Relaxed crystal structures

Ag2InAlSe4 (I-4), relaxed in HSEsol:
{"group": "I-4", "cell": {"a": 6.01, "c": 11.311}, "sites": [["Ag", "2a", 0, 0, 0], ["Ag", "2c", 0, 0.5, 0.25], ["In", "2b", 0, 0, 0.5], ["Al", "2d", 0, 0.5, 0.75], ["Se", "8g", 0.2294, 0.2642, 0.6317]]}

Ag16In8Al8Se31S (P1), relaxed in HSEsol:
{"group": "P1", "cell": {"a": 11.986, "b": 11.977, "c": 14.143, "alpha": 115, "beta": 115.11, "gamma": 89.96}, "sites": [["Ag", "1a", 0, 0, 0], ["Ag", "1a", 0.1175, 0.3525, 0.2352], ["Ag", "1a", -0.0119, -0.0111, 0.4913], ["Ag", "1a", 0.1126, 0.3636, 0.7436], ["Ag", "1a", -0.0123, 0.4889, -0.0073], ["Ag", "1a", 0.1129, 0.8641, 0.2412], ["Ag", "1a", -0.0117, 0.4873, 0.4912], ["Ag", "1a", 0.1123, 0.8626, 0.7419], ["Ag", "1a", 0.4887, -0.0124, -0.0087], ["Ag", "1a", 0.6148, 0.3645, 0.2423], ["Ag", "1a", 0.4859, -0.0107, 0.4895], ["Ag", "1a", 0.613, 0.3635, 0.7415], ["Ag", "1a", 0.4887, 0.4886, -0.0079], ["Ag", "1a", 0.6126, 0.8642, 0.2408], ["Ag", "1a", 0.4877, 0.4895, 0.4914], ["Ag", "1a", 0.614, 0.8656, 0.7421], ["In", "1a", 0.2389, 0.2371, -0.0062], ["In", "1a", 0.2374, 0.2389, 0.4912], ["In", "1a", 0.2378, 0.739, -0.0089], ["In", "1a", 0.2379, 0.7376, 0.4908], ["In", "1a", 0.7388, 0.2386, -0.0084], ["In", "1a", 0.7366, 0.2386, 0.4907], ["In", "1a", 0.7392, 0.7394, -0.0088], ["In", "1a", 0.7378, 0.7392, 0.4911], ["Al", "1a", 0.3587, 0.116, 0.2375], ["Al", "1a", 0.3626, 0.1132, 0.7415], ["Al", "1a", 0.3627, 0.6133, 0.2412], ["Al", "1a", 0.363, 0.6134, 0.7415], ["Al", "1a", 0.8633, 0.1137, 0.241], ["Al", "1a", 0.8632, 0.1133, 0.742], ["Al", "1a", 0.864, 0.613, 0.2412], ["Al", "1a", 0.8632, 0.6145, 0.7416], ["S", "1a", 0.1964, 0.1725, 0.1228], ["Se", "1a", 0.0403, 0.288, 0.3578], ["Se", "1a", 0.4185, 0.4357, 0.1231], ["Se", "1a", 0.3027, 0.0594, 0.3573], ["Se", "1a", 0.1886, 0.1729, 0.6234], ["Se", "1a", 0.0409, 0.2872, 0.8625], ["Se", "1a", 0.4187, 0.4365, 0.6228], ["Se", "1a", 0.3038, 0.057, 0.86], ["Se", "1a", 0.1886, 0.6723, 0.1227], ["Se", "1a", 0.0402, 0.7881, 0.3596], ["Se", "1a", 0.4173, 0.938, 0.1228], ["Se", "1a", 0.3023, 0.5558, 0.3577], ["Se", "1a", 0.1885, 0.672, 0.6229], ["Se", "1a", 0.0393, 0.7901, 0.8619], ["Se", "1a", 0.4182, 0.9364, 0.6221], ["Se", "1a", 0.3042, 0.5577, 0.86], ["Se", "1a", 0.6884, 0.1721, 0.1226], ["Se", "1a", 0.5385, 0.2882, 0.3586], ["Se", "1a", 0.9214, 0.4351, 0.125], ["Se", "1a", 0.8042, 0.0584, 0.3595], ["Se", "1a", 0.6886, 0.1718, 0.6229], ["Se", "1a", 0.5401, 0.2872, 0.8598], ["Se", "1a", 0.9185, 0.4364, 0.6232], ["Se", "1a", 0.8074, 0.0577, 0.8621], ["Se", "1a", 0.6898, 0.6724, 0.1228], ["Se", "1a", 0.5393, 0.7879, 0.359], ["Se", "1a", 0.9196, 0.938, 0.1217], ["Se", "1a", 0.8051, 0.5586, 0.3602], ["Se", "1a", 0.6885, 0.6728, 0.6228], ["Se", "1a", 0.5402, 0.7873, 0.859], ["Se", "1a", 0.919, 0.9368, 0.623], ["Se", "1a", 0.8044, 0.5575, 0.8595]]}

Ag16In8Al8PoSe31 (P1), relaxed in HSEsol:
{"group": "P1", "cell": {"a": 12.011, "b": 12.055, "c": 14.222, "alpha": 115.21, "beta": 114.95, "gamma": 90}, "sites": [["Ag", "1a", 0, 0, 0], ["Ag", "1a", 0.1462, 0.4227, 0.2859], ["Ag", "1a", 0.028, 0.0249, 0.5212], ["Ag", "1a", 0.1552, 0.4013, 0.7667], ["Ag", "1a", 0.029, 0.5237, 0.0183], ["Ag", "1a", 0.1545, 0.9011, 0.2721], ["Ag", "1a", 0.0282, 0.5285, 0.5203], ["Ag", "1a", 0.156, 0.9037, 0.7716], ["Ag", "1a", 0.5269, 0.027, 0.0214], ["Ag", "1a", 0.6503, 0.3991, 0.2695], ["Ag", "1a", 0.5336, 0.0232, 0.5256], ["Ag", "1a", 0.6537, 0.401, 0.7707], ["Ag", "1a", 0.5267, 0.5255, 0.0192], ["Ag", "1a", 0.6546, 0.8992, 0.2725], ["Ag", "1a", 0.5281, 0.5226, 0.5194], ["Ag", "1a", 0.6542, 0.8962, 0.7714], ["In", "1a", 0.2766, 0.2783, 0.016], ["In", "1a", 0.28, 0.2745, 0.5216], ["In", "1a", 0.2783, 0.7748, 0.0213], ["In", "1a", 0.2789, 0.7781, 0.5221], ["In", "1a", 0.777, 0.2763, 0.0209], ["In", "1a", 0.7813, 0.275, 0.5215], ["In", "1a", 0.7761, 0.7731, 0.0205], ["In", "1a", 0.7789, 0.7744, 0.5212], ["Al", "1a", 0.4113, 0.1453, 0.2779], ["Al", "1a", 0.4049, 0.1508, 0.7703], ["Al", "1a", 0.4035, 0.6507, 0.2706], ["Al", "1a", 0.4032, 0.6509, 0.7701], ["Al", "1a", 0.9026, 0.1495, 0.2708], ["Al", "1a", 0.9034, 0.1515, 0.7691], ["Al", "1a", 0.9017, 0.6517, 0.2709], ["Al", "1a", 0.9028, 0.6477, 0.7691], ["Po", "1a", 0.2102, 0.2064, 0.1515], ["Se", "1a", 0.0799, 0.3233, 0.3931], ["Se", "1a", 0.4596, 0.475, 0.1517], ["Se", "1a", 0.3492, 0.0918, 0.395], ["Se", "1a", 0.23, 0.2072, 0.6515], ["Se", "1a", 0.0789, 0.3257, 0.8828], ["Se", "1a", 0.459, 0.4734, 0.6522], ["Se", "1a", 0.3466, 0.0969, 0.8887], ["Se", "1a", 0.229, 0.7088, 0.1525], ["Se", "1a", 0.0801, 0.8242, 0.3892], ["Se", "1a", 0.4619, 0.97, 0.1527], ["Se", "1a", 0.3478, 0.5989, 0.3925], ["Se", "1a", 0.2298, 0.71, 0.6524], ["Se", "1a", 0.0809, 0.8193, 0.8844], ["Se", "1a", 0.4615, 0.973, 0.6549], ["Se", "1a", 0.345, 0.5956, 0.8885], ["Se", "1a", 0.7299, 0.2091, 0.1526], ["Se", "1a", 0.5832, 0.3225, 0.3905], ["Se", "1a", 0.955, 0.4762, 0.1494], ["Se", "1a", 0.8449, 0.0932, 0.3888], ["Se", "1a", 0.7297, 0.2099, 0.6518], ["Se", "1a", 0.5805, 0.3257, 0.8888], ["Se", "1a", 0.9596, 0.4731, 0.6506], ["Se", "1a", 0.8384, 0.0963, 0.884], ["Se", "1a", 0.7276, 0.7083, 0.1523], ["Se", "1a", 0.5817, 0.8236, 0.3901], ["Se", "1a", 0.9572, 0.9701, 0.1534], ["Se", "1a", 0.8431, 0.5936, 0.3876], ["Se", "1a", 0.7293, 0.7068, 0.6514], ["Se", "1a", 0.5802, 0.8248, 0.8905], ["Se", "1a", 0.959, 0.9728, 0.6525], ["Se", "1a", 0.8449, 0.5949, 0.889]]}

Ag16ScIn7Al8Se32 (I-4), relaxed in HSEsol:
{"group": "I-4", "cell": {"a": 12, "c": 22.698}, "sites": [["Ag", "2a", 0, 0, 0], ["Ag", "2b", 0, 0, 0.5], ["Ag", "4f", 0, 0.5, 0.5002], ["Ag", "8g", 0.0011, 0.2527, 0.6248], ["Ag", "8g", 0.0016, 0.2548, 0.1273], ["Ag", "8g", 0.2476, 0.2497, 0.25], ["Sc", "2c", 0, 0.5, 0.25], ["In", "2d", 0, 0.5, 0.75], ["In", "4e", 0, 0, 0.2505], ["In", "8g", 0.2488, 0.751, 0.9999], ["Al", "8g", 0.0001, 0.2481, 0.8748], ["Al", "8g", 0.0001, 0.7526, 0.3762], ["Se", "8g", 0.1095, 0.6343, 0.3149], ["Se", "8g", 0.1141, 0.6334, 0.8154], ["Se", "8g", 0.1155, 0.1304, 0.3167], ["Se", "8g", 0.1158, 0.131, 0.8154], ["Se", "8g", 0.1172, 0.3634, 0.9342], ["Se", "8g", 0.1179, 0.3644, 0.4343], ["Se", "8g", 0.1195, 0.8657, 0.435], ["Se", "8g", 0.1193, 0.867, 0.9333]]}

Ag16In8Al8OSe31 (P1), relaxed in HSEsol:
{"group": "P1", "cell": {"a": 12.001, "b": 11.965, "c": 14.033, "alpha": 114.67, "beta": 115.3, "gamma": 90.3}, "sites": [["Ag", "1a", 0, 0, 0], ["Ag", "1a", 0.0697, 0.3763, 0.2453], ["Ag", "1a", -0.0383, -0.0341, 0.4735], ["Ag", "1a", 0.0844, 0.3376, 0.7284], ["Ag", "1a", -0.033, 0.4641, -0.0321], ["Ag", "1a", 0.0852, 0.8449, 0.2219], ["Ag", "1a", -0.0389, 0.4641, 0.4755], ["Ag", "1a", 0.0848, 0.8386, 0.7245], ["Ag", "1a", 0.4642, -0.0398, -0.0288], ["Ag", "1a", 0.5903, 0.3479, 0.2262], ["Ag", "1a", 0.4512, -0.0302, 0.4632], ["Ag", "1a", 0.5872, 0.3404, 0.7233], ["Ag", "1a", 0.4615, 0.4641, -0.0243], ["Ag", "1a", 0.5843, 0.8451, 0.2251], ["Ag", "1a", 0.4659, 0.464, 0.4744], ["Ag", "1a", 0.5911, 0.8498, 0.725], ["In", "1a", 0.2145, 0.203, -0.0113], ["In", "1a", 0.2131, 0.2142, 0.4713], ["In", "1a", 0.2126, 0.7168, -0.0281], ["In", "1a", 0.2126, 0.7183, 0.4745], ["In", "1a", 0.71, 0.2141, -0.0275], ["In", "1a", 0.7051, 0.2167, 0.4705], ["In", "1a", 0.7139, 0.7187, -0.0274], ["In", "1a", 0.7098, 0.7179, 0.4729], ["Al", "1a", 0.3173, 0.0967, 0.1981], ["Al", "1a", 0.3338, 0.0909, 0.7247], ["Al", "1a", 0.3332, 0.5889, 0.2214], ["Al", "1a", 0.3359, 0.59, 0.7232], ["Al", "1a", 0.8331, 0.0897, 0.2209], ["Al", "1a", 0.837, 0.0906, 0.7261], ["Al", "1a", 0.8334, 0.5957, 0.2223], ["Al", "1a", 0.8376, 0.5951, 0.7257], ["O", "1a", 0.2026, 0.1332, 0.0961], ["Se", "1a", 0.0117, 0.2637, 0.3419], ["Se", "1a", 0.3859, 0.4092, 0.1047], ["Se", "1a", 0.2713, 0.041, 0.3275], ["Se", "1a", 0.1614, 0.1509, 0.6048], ["Se", "1a", 0.0214, 0.258, 0.8517], ["Se", "1a", 0.3919, 0.4141, 0.605], ["Se", "1a", 0.2773, 0.0325, 0.844], ["Se", "1a", 0.1617, 0.6524, 0.1054], ["Se", "1a", 0.014, 0.7674, 0.3408], ["Se", "1a", 0.39, 0.9164, 0.1041], ["Se", "1a", 0.2784, 0.5343, 0.344], ["Se", "1a", 0.1612, 0.6498, 0.6051], ["Se", "1a", 0.013, 0.7734, 0.8497], ["Se", "1a", 0.3924, 0.918, 0.6037], ["Se", "1a", 0.2762, 0.5332, 0.8416], ["Se", "1a", 0.6592, 0.1516, 0.1057], ["Se", "1a", 0.5072, 0.2642, 0.3346], ["Se", "1a", 0.8826, 0.4195, 0.0969], ["Se", "1a", 0.7771, 0.0374, 0.3434], ["Se", "1a", 0.661, 0.148, 0.6052], ["Se", "1a", 0.5119, 0.2645, 0.8416], ["Se", "1a", 0.891, 0.4141, 0.6083], ["Se", "1a", 0.7908, 0.0374, 0.8536], ["Se", "1a", 0.6586, 0.6547, 0.1043], ["Se", "1a", 0.5092, 0.7651, 0.3411], ["Se", "1a", 0.8928, 0.9201, 0.1007], ["Se", "1a", 0.7806, 0.5397, 0.3444], ["Se", "1a", 0.6618, 0.6523, 0.6063], ["Se", "1a", 0.5139, 0.7633, 0.8372], ["Se", "1a", 0.8918, 0.9149, 0.606], ["Se", "1a", 0.778, 0.5353, 0.8424]]}

Ag16In8Al8OSe31 (P1), relaxed in r2SCAN:
{"group": "P1", "cell": {"a": 12.146, "b": 12.059, "c": 14.139, "alpha": 114.96, "beta": 115.49, "gamma": 90}, "sites": [["Ag", "1a", 0, 0, 0], ["Ag", "1a", 0.0936, 0.2936, 0.1931], ["Ag", "1a", -0.0368, -0.0465, 0.4652], ["Ag", "1a", 0.0851, 0.326, 0.7246], ["Ag", "1a", -0.038, 0.4542, -0.0331], ["Ag", "1a", 0.0874, 0.8289, 0.2132], ["Ag", "1a", -0.0369, 0.4472, 0.4652], ["Ag", "1a", 0.0842, 0.8221, 0.717], ["Ag", "1a", 0.465, -0.0533, -0.0367], ["Ag", "1a", 0.594, 0.3334, 0.2191], ["Ag", "1a", 0.4498, -0.0422, 0.4542], ["Ag", "1a", 0.5864, 0.3246, 0.7123], ["Ag", "1a", 0.4633, 0.452, -0.0335], ["Ag", "1a", 0.5846, 0.8312, 0.2138], ["Ag", "1a", 0.4624, 0.4569, 0.466], ["Ag", "1a", 0.5892, 0.836, 0.7153], ["In", "1a", 0.2171, 0.1928, -0.0195], ["In", "1a", 0.2103, 0.2027, 0.463], ["In", "1a", 0.2122, 0.7063, -0.0355], ["In", "1a", 0.2114, 0.6979, 0.4616], ["In", "1a", 0.7129, 0.2033, -0.0344], ["In", "1a", 0.7073, 0.2045, 0.4631], ["In", "1a", 0.715, 0.7043, -0.0358], ["In", "1a", 0.7108, 0.7054, 0.4639], ["Al", "1a", 0.3195, 0.0903, 0.195], ["Al", "1a", 0.3344, 0.0761, 0.7157], ["Al", "1a", 0.3356, 0.5747, 0.2134], ["Al", "1a", 0.337, 0.5766, 0.7154], ["Al", "1a", 0.8364, 0.0778, 0.213], ["Al", "1a", 0.8394, 0.0771, 0.7184], ["Al", "1a", 0.8393, 0.5776, 0.2144], ["Al", "1a", 0.8393, 0.5831, 0.7181], ["O", "1a", 0.2047, 0.1357, 0.0989], ["Se", "1a", 0.0136, 0.2508, 0.3252], ["Se", "1a", 0.3901, 0.3966, 0.0967], ["Se", "1a", 0.2701, 0.03, 0.3184], ["Se", "1a", 0.1632, 0.1392, 0.5985], ["Se", "1a", 0.0202, 0.2471, 0.8469], ["Se", "1a", 0.3916, 0.4009, 0.5963], ["Se", "1a", 0.2768, 0.0186, 0.8347], ["Se", "1a", 0.1642, 0.6365, 0.0961], ["Se", "1a", 0.0145, 0.7524, 0.332], ["Se", "1a", 0.3877, 0.9083, 0.0969], ["Se", "1a", 0.2703, 0.5117, 0.3242], ["Se", "1a", 0.163, 0.6351, 0.5966], ["Se", "1a", 0.0113, 0.7637, 0.8448], ["Se", "1a", 0.3893, 0.9015, 0.5923], ["Se", "1a", 0.2771, 0.5224, 0.8339], ["Se", "1a", 0.6614, 0.1363, 0.0963], ["Se", "1a", 0.5091, 0.2543, 0.3293], ["Se", "1a", 0.8971, 0.3987, 0.1006], ["Se", "1a", 0.7789, 0.0252, 0.3336], ["Se", "1a", 0.6639, 0.1328, 0.5964], ["Se", "1a", 0.5123, 0.2488, 0.832], ["Se", "1a", 0.8932, 0.4023, 0.6007], ["Se", "1a", 0.7902, 0.0234, 0.8433], ["Se", "1a", 0.6649, 0.6379, 0.097], ["Se", "1a", 0.5092, 0.7515, 0.3314], ["Se", "1a", 0.894, 0.9058, 0.0931], ["Se", "1a", 0.7831, 0.5267, 0.3364], ["Se", "1a", 0.6641, 0.6392, 0.5978], ["Se", "1a", 0.5142, 0.7486, 0.8287], ["Se", "1a", 0.8935, 0.9021, 0.5979], ["Se", "1a", 0.7781, 0.5208, 0.8318]]}

Ag2InAlSe4 (I-4), relaxed in r2SCAN:
{"group": "I-4", "cell": {"a": 6.077, "c": 11.395}, "sites": [["Ag", "2a", 0, 0, 0], ["Ag", "2c", 0, 0.5, 0.25], ["In", "2b", 0, 0, 0.5], ["Al", "2d", 0, 0.5, 0.75], ["Se", "8g", 0.2279, 0.2653, 0.632]]}

Ag16In8Al7BSe32 (I-4), relaxed in HSEsol:
{"group": "I-4", "cell": {"a": 11.961, "c": 22.47}, "sites": [["Ag", "2a", 0, 0, 0], ["Ag", "2b", 0, 0, 0.5], ["Ag", "4f", 0, 0.5, 0.0011], ["Ag", "8g", 0.0017, 0.2563, 0.629], ["Ag", "8g", 0.0036, 0.2491, 0.1239], ["Ag", "8g", 0.2427, 0.2561, 0.7493], ["In", "8g", 0.0008, 0.7511, 0.3742], ["In", "8g", 0.0034, 0.2583, 0.8719], ["Al", "2c", 0, 0.5, 0.25], ["Al", "4e", 0, 0, 0.2491], ["Al", "8g", 0.2482, 0.251, 0.5008], ["B", "2d", 0, 0.5, 0.75], ["Se", "8g", 0.1006, 0.603, 0.8017], ["Se", "8g", 0.1156, 0.1172, 0.3082], ["Se", "8g", 0.1163, 0.1175, 0.8097], ["Se", "8g", 0.1172, 0.6198, 0.308], ["Se", "8g", 0.1279, 0.8593, 0.9392], ["Se", "8g", 0.132, 0.1348, 0.561], ["Se", "8g", 0.132, 0.3648, 0.4398], ["Se", "8g", 0.1333, 0.6344, 0.5579]]}

Ag16In8Al8TeSe31 (P1), relaxed in HSEsol:
{"group": "P1", "cell": {"a": 12.01, "b": 12.034, "c": 14.209, "alpha": 115.16, "beta": 114.97, "gamma": 89.99}, "sites": [["Ag", "1a", 0, 0, 0], ["Ag", "1a", 0.1348, 0.3986, 0.2678], ["Ag", "1a", 0.0145, 0.0118, 0.5106], ["Ag", "1a", 0.1411, 0.3876, 0.7577], ["Ag", "1a", 0.0148, 0.5118, 0.0093], ["Ag", "1a", 0.1396, 0.8876, 0.2609], ["Ag", "1a", 0.0141, 0.5151, 0.5106], ["Ag", "1a", 0.1408, 0.889, 0.7612], ["Ag", "1a", 0.5134, 0.0139, 0.0109], ["Ag", "1a", 0.6372, 0.3861, 0.2596], ["Ag", "1a", 0.5184, 0.0114, 0.5135], ["Ag", "1a", 0.6396, 0.3879, 0.7606], ["Ag", "1a", 0.5138, 0.5126, 0.0089], ["Ag", "1a", 0.641, 0.8863, 0.262], ["Ag", "1a", 0.514, 0.5108, 0.5093], ["Ag", "1a", 0.6389, 0.8839, 0.7601], ["In", "1a", 0.264, 0.2655, 0.0052], ["In", "1a", 0.2653, 0.2621, 0.5107], ["In", "1a", 0.2644, 0.7619, 0.0106], ["In", "1a", 0.2648, 0.7639, 0.511], ["In", "1a", 0.764, 0.2623, 0.0102], ["In", "1a", 0.7673, 0.2624, 0.5115], ["In", "1a", 0.7631, 0.7611, 0.0103], ["In", "1a", 0.7649, 0.7617, 0.5108], ["Al", "1a", 0.3968, 0.1332, 0.2664], ["Al", "1a", 0.3908, 0.1373, 0.7596], ["Al", "1a", 0.3897, 0.6376, 0.2603], ["Al", "1a", 0.3894, 0.6376, 0.7599], ["Al", "1a", 0.8893, 0.1369, 0.2606], ["Al", "1a", 0.8892, 0.1376, 0.7592], ["Al", "1a", 0.8885, 0.6379, 0.2604], ["Al", "1a", 0.8892, 0.6357, 0.7596], ["Te", "1a", 0.2054, 0.1951, 0.141], ["Se", "1a", 0.066, 0.3113, 0.3818], ["Se", "1a", 0.4462, 0.462, 0.1414], ["Se", "1a", 0.3335, 0.0794, 0.3827], ["Se", "1a", 0.2161, 0.1946, 0.6412], ["Se", "1a", 0.0647, 0.3125, 0.8741], ["Se", "1a", 0.4452, 0.4603, 0.6417], ["Se", "1a", 0.3318, 0.0826, 0.8775], ["Se", "1a", 0.2154, 0.6959, 0.1421], ["Se", "1a", 0.0663, 0.8109, 0.3787], ["Se", "1a", 0.4477, 0.9575, 0.1422], ["Se", "1a", 0.3323, 0.584, 0.3805], ["Se", "1a", 0.2159, 0.6968, 0.642], ["Se", "1a", 0.0667, 0.8084, 0.8763], ["Se", "1a", 0.4467, 0.9598, 0.643], ["Se", "1a", 0.331, 0.5822, 0.8782], ["Se", "1a", 0.716, 0.196, 0.1421], ["Se", "1a", 0.5691, 0.3102, 0.3804], ["Se", "1a", 0.9427, 0.4618, 0.1402], ["Se", "1a", 0.8312, 0.0807, 0.3787], ["Se", "1a", 0.7159, 0.1968, 0.6418], ["Se", "1a", 0.5669, 0.3119, 0.8785], ["Se", "1a", 0.946, 0.4605, 0.6413], ["Se", "1a", 0.8261, 0.0814, 0.8747], ["Se", "1a", 0.7147, 0.6954, 0.1419], ["Se", "1a", 0.5675, 0.8108, 0.3796], ["Se", "1a", 0.9438, 0.9584, 0.1424], ["Se", "1a", 0.8294, 0.5807, 0.3776], ["Se", "1a", 0.7155, 0.6943, 0.6413], ["Se", "1a", 0.5662, 0.8118, 0.8798], ["Se", "1a", 0.9452, 0.9598, 0.6419], ["Se", "1a", 0.8308, 0.5818, 0.8787]]}

Ag16In7GaAl8Se32 (I-4), relaxed in HSEsol:
{"group": "I-4", "cell": {"a": 12.003, "c": 22.535}, "sites": [["Ag", "2a", 0, 0, 0], ["Ag", "2b", 0, 0, 0.5], ["Ag", "4f", 0, 0.5, 0.0004], ["Ag", "8g", 0.0019, 0.2497, 0.1243], ["Ag", "8g", 0.0022, 0.2526, 0.6277], ["Ag", "8g", 0.2464, 0.2521, 0.749], ["In", "2c", 0, 0.5, 0.25], ["In", "4e", 0, 0, 0.2496], ["In", "8g", 0.249, 0.2499, 0.5003], ["Ga", "2d", 0, 0.5, 0.75], ["Al", "8g", 0.0002, 0.7508, 0.3745], ["Al", "8g", 0.0024, 0.2533, 0.8739], ["Se", "8g", 0.1062, 0.6254, 0.8117], ["Se", "8g", 0.1152, 0.1319, 0.3151], ["Se", "8g", 0.1157, 0.1314, 0.8162], ["Se", "8g", 0.1155, 0.6328, 0.3154], ["Se", "8g", 0.1163, 0.8615, 0.9334], ["Se", "8g", 0.1179, 0.3643, 0.4337], ["Se", "8g", 0.1191, 0.8663, 0.4332], ["Se", "8g", 0.1198, 0.3661, 0.9344]]}
